Relaxed crystal structures

NaCu3CrS4 (P-43m), relaxed in r2SCAN:
{"group": "P-43m", "cell": {"a": 5.586}, "sites": [["Na", "1a", 0, 0, 0], ["Cu", "3c", 0, 0.5, 0.5], ["Cr", "1b", 0.5, 0.5, 0.5], ["S", "4e", 0.2739, 0.2739, 0.2739]]}

Na4CrSeBr3 (P4/nmm), relaxed in r2SCAN:
{"group": "P4/nmm", "origin": 2, "cell": {"a": 4.185, "c": 25.108}, "sites": [["Cr", "2a", 0.75, 0.25, 0], ["Se", "2c", 0.25, 0.25, 0.0655], ["Na", "2c", 0.75, 0.75, 0.0939], ["Na", "2c", 0.25, 0.25, 0.1988], ["Br", "2c", 0.75, 0.75, 0.2057], ["Br", "2c", 0.25, 0.25, 0.3212], ["Na", "2c", 0.75, 0.75, 0.3234], ["Na", "2c", 0.25, 0.25, 0.4402], ["Br", "2c", 0.75, 0.75, 0.4411]]}

Na4CrSeCl3 (P4/nmm), relaxed in r2SCAN:
{"group": "P4/nmm", "origin": 2, "cell": {"a": 4.027, "c": 24.164}, "sites": [["Cr", "2a", 0.75, 0.25, 0], ["Se", "2c", 0.25, 0.25, 0.0715], ["Na", "2c", 0.75, 0.75, 0.1024], ["Na", "2c", 0.25, 0.25, 0.2089], ["Cl", "2c", 0.75, 0.75, 0.2133], ["Cl", "2c", 0.25, 0.25, 0.3264], ["Na", "2c", 0.75, 0.75, 0.3277], ["Na", "2c", 0.25, 0.25, 0.442], ["Cl", "2c", 0.75, 0.75, 0.4425]]}

Na4CrH5 (P4/nmm), relaxed in r2SCAN:
{"group": "P4/nmm", "origin": 2, "cell": {"a": 3.419, "c": 23.749}, "sites": [["Cr", "2a", 0.75, 0.25, 0], ["H", "2c", 0.25, 0.25, 0.0394], ["Na", "2c", 0.25, 0.25, 0.1478], ["H", "2c", 0.75, 0.75, 0.148], ["H", "2c", 0.25, 0.25, 0.2486], ["Na", "2c", 0.75, 0.75, 0.2487], ["Na", "2c", 0.25, 0.25, 0.3492], ["H", "2c", 0.75, 0.75, 0.3492], ["H", "2c", 0.25, 0.25, 0.4497], ["Na", "2c", 0.75, 0.75, 0.4497]]}

Na2Cr3As3 (Pm), relaxed in r2SCAN:
{"group": "Pm", "cell": {"a": 9.287, "b": 4.331, "c": 9.359, "beta": 119.71}, "sites": [["Na", "1a", 0, 0, 0], ["Na", "1a", 0.0063, 0, 0.6202], ["Na", "1a", 0.3924, 0, 0.009], ["Na", "1b", 0.7989, 0.5, 0.2216], ["Cr", "1a", 0.3633, 0, 0.3304], ["Cr", "1a", 0.3738, 0, 0.6451], ["Cr", "1a", 0.665, 0, 0.6457], ["Cr", "1b", 0.2644, 0.5, 0.4475], ["Cr", "1b", 0.5657, 0.5, 0.4458], ["Cr", "1b", 0.5908, 0.5, 0.7729], ["As", "1a", 0.1077, 0, 0.3619], ["As", "1a", 0.6501, 0, 0.3653], ["As", "1a", 0.6507, 0, 0.9166], ["As", "1b", 0.2765, 0.5, 0.1803], ["As", "1b", 0.3003, 0.5, 0.7363], ["As", "1b", 0.8342, 0.5, 0.7233]]}
